Relaxed surfaces of CaLu3CuAu3Si4 (P63/mmc)

Miller indices refer to the conventional cell with roughly a = 8.4 Å, c = 7.8 Å. A slab's termination, or an adsorbate's site, needn't be the most stable one. Unless it was free, the lattice is the bulk crystal's, which may come from another functional.

A (10-11) slab (12 Au, 4 Ca, 4 Cu, 12 Lu and 16 Si atoms), relaxed in r2SCAN with the first 24 atoms held:
48
Lattice="8.3888 0 0 4.1944 10.5806 0 0 0 24.1341" pbc="T T F"
Au 4.194 0.861 10.36
Cu 8.389 0.869 10.352
Si 6.183 6.116 10.398
Si 10.595 6.116 10.398
Lu 2.097 3.098 10.792
Lu 6.292 3.098 10.792
Lu 4.194 8.388 10.792
Ca 8.389 8.388 10.792
Si 1.988 0.08 11.187
Si 6.4 0.08 11.187
Cu 4.194 5.328 11.232
Au 8.389 5.335 11.225
Si 4.194 3.751 12.902
Si 8.389 3.665 12.993
Au 6.301 8.959 12.989
Au 10.477 8.959 12.989
Ca 4.194 0.604 13.433
Lu 8.389 0.604 13.433
Lu 6.292 5.894 13.433
Lu 10.486 5.894 13.433
Au 2.106 2.83 13.877
Au 6.282 2.83 13.877
Si 4.194 8.124 13.873
Si 8.389 8.037 13.965
Si 4.194 8.67 7.787
Si 8.389 8.696 7.796
Au 2.079 3.246 7.896
Au 6.31 3.246 7.896
Ca 8.389 5.51 8.123
Lu 2.067 0.073 8.25
Lu 6.322 0.073 8.25
Si 4.194 2.29 8.277
Lu 4.194 5.447 8.37
Si 8.389 2.217 8.482
Au 6.283 7.661 8.452
Au 10.494 7.661 8.452
Au 4.194 6.623 15.837
Cu 8.389 6.686 15.791
Si 1.981 1.281 15.86
Si 6.408 1.281 15.86
Lu 6.307 8.813 15.881
Lu 10.471 8.813 15.881
Lu 8.389 3.683 15.96
Ca 4.194 3.571 16.203
Cu 8.389 0.391 16.261
Au 4.194 0.432 16.392
Si 6.401 5.784 16.397
Si 10.376 5.784 16.397

A (10-11) slab (24 Au, 8 Ca, 8 Cu, 24 Lu and 32 Si atoms), relaxed in r2SCAN with the first 32 atoms held:
96
Lattice="11.3816 0 0 5.1987 15.5967 0 0 0 25.8033" pbc="T T F"
Si 10.724 1.878 11.187
Au 4.959 1.966 11.225
Cu 3.407 5.863 11.232
Si 9.098 5.98 11.187
Si 7.632 9.676 11.187
Au 13.25 9.764 11.225
Cu 11.697 13.661 11.232
Si 6.006 13.778 11.187
Si 1.941 5.282 12.902
Si 10.232 13.08 12.902
Si 3.407 1.351 12.993
Au 9.098 1.36 12.989
Au 7.559 5.243 12.989
Si 11.697 9.149 12.993
Au 6.006 9.159 12.989
Au 4.467 13.041 12.989
Lu 0.562 0.223 13.433
Lu 6.252 0.223 13.433
Lu 4.707 4.122 13.433
Ca 10.397 4.122 13.433
Lu 3.161 8.021 13.433
Lu 8.852 8.021 13.433
Ca 7.306 11.92 13.433
Lu 12.997 11.92 13.433
Au 1.854 3.001 13.877
Si 6.006 6.893 13.873
Au 11.697 6.883 13.877
Au 10.145 10.799 13.877
Au 8.606 14.681 13.877
Si 14.296 14.691 13.873
Si 7.472 2.962 13.965
Si 4.38 10.76 13.965
Si 6.601 7.179 7.623
Si 15.034 14.941 7.67
Si 5.158 11.087 7.833
Ca 5.38 2.15 7.972
Si 11.944 4.605 7.999
Au 12.082 6.991 7.953
Au 10.595 11.011 7.959
Si 8.911 12.673 8.045
Ca 13.456 9.857 8.11
Lu 7.718 9.771 8.227
Lu 6.275 13.842 8.195
Lu 11.077 1.809 8.262
Au 2.597 3.309 8.316
Lu 3.512 6.084 8.294
Lu 9.129 6.163 8.3
Lu 12.02 13.59 8.293
Au 9.479 15 8.384
Au 4.885 8.722 8.459
Au 14.788 12.638 8.466
Au 8.11 0.743 8.607
Si 2.307 0.856 8.636
Au 6.346 4.984 8.581
Si 10.465 8.686 8.565
Si 6.249 0.163 10.135
Si 4.626 4.157 10.14
Au 10.654 4.236 10.149
Au 7.626 12.033 10.223
Cu 0.858 0.321 10.399
Si 3.346 8.01 10.359
Cu 9.174 8.164 10.435
Si 13.172 12.075 10.391
Ca 7.781 3.098 10.683
Lu 6.253 7.06 10.746
Ca 4.714 10.886 10.797
Lu 10.362 10.871 10.845
Lu 14.597 14.738 10.781
Lu 11.89 6.989 10.856
Lu 1.98 3.02 11.002
Lu 8.706 14.74 11.018
Cu 6.128 2.429 15.717
Cu 14.437 10.236 15.738
Si 11.803 2.292 15.842
Si 10.157 6.483 15.801
Si 8.746 10.038 15.802
Au 12.89 14.137 15.824
Si 7.082 14.223 15.847
Lu 8.928 1.321 15.882
Lu 7.49 5.048 15.937
Lu 5.827 9.253 15.934
Lu 15.692 12.951 15.878
Lu 3.374 1.332 15.985
Au 4.73 6.385 15.969
Lu 11.652 9.141 15.972
Ca 1.795 5.236 16.186
Ca 10.073 13.001 16.217
Cu 0.309 0.123 16.273
Si 4.537 3.942 16.314
Si 2.93 8.047 16.321
Si 6.053 0.263 16.379
Au 10.297 4.112 16.381
Cu 8.5 7.883 16.449
Si 12.897 11.761 16.386
Au 7.221 11.863 16.381
Si 6.593 7.127 17.466

A (11-22) slab (24 Au, 8 Ca, 8 Cu, 24 Lu and 32 Si atoms), relaxed in r2SCAN with the first 36 atoms held:
96
Lattice="11.3816 0 0 0 14.5298 0 0 0 26.579" pbc="T T F"
Si 1.941 1.274 11.799
Si 7.632 5.991 11.799
Lu 4.707 0 11.872
Ca 10.397 0 11.872
Au 7.559 1.205 11.866
Au 1.868 6.059 11.866
Ca 4.707 7.265 11.872
Lu 10.397 7.265 11.872
Si 1.781 8.539 11.946
Au 7.545 8.47 11.878
Au 1.854 13.324 11.878
Si 7.472 13.256 11.946
Au 0.315 2.411 13.289
Si 6.006 2.422 13.289
Lu 3.161 3.632 13.289
Lu 8.852 3.632 13.289
Si 0.315 4.843 13.289
Au 6.006 4.854 13.289
Cu 0.315 9.687 13.289
Si 6.006 9.812 13.289
Lu 3.161 10.897 13.289
Lu 8.852 10.897 13.289
Si 0.315 11.982 13.289
Cu 6.006 12.108 13.289
Si 10.232 8.539 14.633
Si 4.541 13.256 14.633
Ca 1.615 0 14.707
Lu 7.306 0 14.707
Au 4.454 1.205 14.713
Au 10.145 6.059 14.713
Lu 1.615 7.265 14.707
Ca 7.306 7.265 14.707
Au 4.467 8.47 14.701
Au 10.158 13.324 14.701
Si 10.071 1.274 14.78
Si 4.38 5.991 14.78
Lu 3.979 10.658 7.708
Lu 9.67 11.137 7.708
Si 1.107 9.852 7.788
Si 6.798 11.943 7.788
Cu 7.102 9.765 8.47
Cu 1.411 12.03 8.47
Si 5.178 8.456 8.784
Au 10.682 8.475 8.828
Au 4.991 13.32 8.828
Si 10.869 13.339 8.784
Ca 7.767 0.139 8.874
Ca 2.076 7.126 8.874
Lu 2.162 0.149 9.189
Si 4.924 1.228 9.175
Si 10.615 6.037 9.175
Lu 7.853 7.116 9.189
Au 10.661 1.194 9.258
Au 4.97 6.071 9.258
Si 8.873 9.672 10.114
Si 3.182 12.123 10.114
Au 3.351 9.606 10.331
Au 9.042 12.188 10.331
Cu 3.332 2.386 10.38
Si 9.042 2.632 10.416
Si 3.351 4.633 10.416
Cu 9.023 4.878 10.38
Lu 6.117 3.509 10.515
Lu 0.426 3.756 10.515
Lu 0.36 10.757 10.63
Lu 6.051 11.038 10.63
Cu 8.563 2.412 16.087
Si 2.92 2.523 16.122
Lu 0.077 3.573 16.099
Lu 5.767 3.692 16.099
Si 8.611 4.741 16.122
Cu 2.873 4.853 16.087
Lu 5.915 10.834 16.068
Lu 0.224 10.961 16.068
Si 3.071 9.829 16.231
Si 8.762 11.966 16.231
Au 8.707 9.581 16.272
Au 3.016 12.213 16.272
Au 1.503 8.424 17.333
Au 7.194 13.371 17.333
Lu 10.034 0.116 17.466
Lu 4.343 7.149 17.466
Si 6.935 8.422 17.46
Si 1.244 13.372 17.46
Ca 4.271 0.075 17.604
Si 7.19 1.23 17.577
Si 1.5 6.035 17.577
Ca 9.962 7.19 17.604
Au 1.444 1.289 17.749
Au 7.134 5.976 17.749
Lu 8.533 3.465 18.711
Lu 2.843 3.8 18.711
Au 5.675 2.621 18.863
Au 11.366 4.644 18.863
Si 11.045 2.286 19.076
Si 5.354 4.979 19.076

A (10-12) slab (24 Au, 8 Ca, 8 Cu, 24 Lu and 32 Si atoms), relaxed in r2SCAN with the first 36 atoms held:
96
Lattice="8.3888 0 0 0 16.4403 0 0 0 28.8365" pbc="T T F"
Si 2.206 3.825 12.123
Si 6.183 3.825 12.123
Au 2.106 11.985 12.155
Au 6.282 11.985 12.155
Lu 2.097 6.809 12.719
Lu 6.292 6.809 12.719
Lu 2.097 15.03 12.719
Lu 6.292 15.03 12.719
Au 2.088 1.634 13.283
Au 6.301 1.634 13.283
Si 1.988 9.794 13.315
Si 6.4 9.794 13.315
Au 4.194 8.789 13.847
Si 0 0.448 13.911
Si 4.194 0.559 13.852
Cu 0 8.779 13.852
Ca 0 3.599 14.418
Lu 4.194 3.599 14.418
Lu 0 11.819 14.418
Ca 4.194 11.819 14.418
Si 0 6.75 14.926
Si 4.194 6.639 14.985
Au 4.194 14.85 14.99
Cu 0 14.859 14.985
Si 1.988 13.845 15.522
Si 6.4 13.845 15.522
Au 2.088 5.564 15.554
Au 6.301 5.564 15.554
Lu 2.097 0.389 16.118
Lu 6.292 0.389 16.118
Lu 2.097 8.609 16.118
Lu 6.292 8.609 16.118
Si 2.206 3.373 16.714
Si 6.183 3.373 16.714
Au 2.106 11.654 16.682
Au 6.282 11.654 16.682
Ca 4.194 8.404 7.673
Lu 4.194 0.309 7.973
Si 4.194 3.192 8.212
Au 4.194 11.275 8.324
Si 0 3.404 8.724
Si 1.94 10.351 8.731
Si 6.449 10.351 8.731
Au 2.054 2.064 8.795
Au 6.335 2.064 8.795
Cu 0 11.605 9.133
Lu 2.251 4.972 9.393
Lu 6.137 4.972 9.393
Lu 2.322 13.238 9.471
Lu 6.067 13.238 9.471
Au 2.085 8.051 9.71
Au 6.304 8.051 9.71
Si 2.152 16.162 9.739
Si 6.237 16.162 9.739
Au 0 15.114 10.277
Si 4.194 6.922 10.427
Cu 4.194 15.254 10.444
Si 0 7.011 10.482
Lu 4.194 1.839 11.047
Ca 0 1.615 11.058
Lu 0 9.816 11.111
Ca 4.194 9.988 11.073
Si 0 12.883 11.232
Au 0 4.713 11.332
Cu 4.194 4.847 11.54
Si 4.194 13.239 11.652
Si 4.194 10.423 17.211
Au 0 2.381 17.373
Si 0 10.72 17.607
Lu 0 13.781 17.611
Cu 4.194 2.571 17.65
Ca 0 5.464 17.78
Lu 4.194 5.575 17.772
Ca 4.194 13.641 17.803
Si 4.194 0.303 18.304
Cu 4.194 8.432 18.421
Si 0 0.133 18.467
Au 0 8.454 18.53
Si 2.222 7.447 19.13
Si 6.167 7.447 19.13
Au 2.196 15.527 19.135
Au 6.193 15.527 19.135
Lu 2.302 10.387 19.361
Lu 6.087 10.387 19.361
Lu 2.012 2.078 19.491
Lu 6.377 2.078 19.491
Cu 0 12.034 19.667
Si 4.194 3.735 19.95
Au 2.116 5.075 19.967
Au 6.273 5.075 19.967
Si 1.936 13.203 20.214
Si 6.453 13.203 20.214
Si 0 3.846 20.484
Au 4.194 12.438 20.485
Lu 0 14.905 20.94
Ca 0 6.846 21.11

A (0001) slab (12 Au, 4 Ca, 4 Cu, 12 Lu and 16 Si atoms), relaxed in r2SCAN with the first 24 atoms held:
48
Lattice="8.3888 0 0 -4.1944 7.2649 0 0 0 28.7013" pbc="T T F"
Si 2.206 1.274 11.466
Si 6.183 1.274 11.466
Au 0 2.411 11.466
Cu 4.194 2.422 11.466
Si 4.194 4.718 11.466
Si 0 4.843 11.466
Au -2.106 6.059 11.466
Au 2.106 6.059 11.466
Ca 0 0 13.389
Lu 4.194 0 13.389
Lu -2.097 3.632 13.389
Lu 2.097 3.632 13.389
Au 2.088 1.205 15.312
Au 6.301 1.205 15.312
Si 4.194 2.422 15.312
Si 0 2.547 15.312
Cu 0 4.843 15.312
Au 4.194 4.854 15.312
Si -1.988 5.991 15.312
Si 1.988 5.991 15.312
Ca 0 0 17.235
Lu 4.194 0 17.235
Lu -2.097 3.632 17.235
Lu 2.097 3.632 17.235
Au 2.031 1.172 7.646
Au 6.358 1.172 7.646
Si 4.194 2.422 7.573
Au 4.194 4.92 7.646
Si 0 2.577 7.865
Si -1.963 5.976 7.865
Si 1.963 5.976 7.865
Cu 0 4.843 8.424
Lu 4.194 0.195 9.504
Lu 2.266 3.535 9.504
Lu 6.123 3.535 9.504
Ca 0 0 9.589
Cu 4.194 2.422 18.804
Si 2.154 1.243 19.151
Si 6.235 1.243 19.151
Si 4.194 4.778 19.151
Au 0 2.503 19.268
Au -2.026 6.013 19.268
Au 2.026 6.013 19.268
Si 0 4.843 20.095
Lu 4.194 0.379 20.861
Lu 2.425 3.443 20.861
Lu 5.964 3.443 20.861
Ca 0 0 21.016
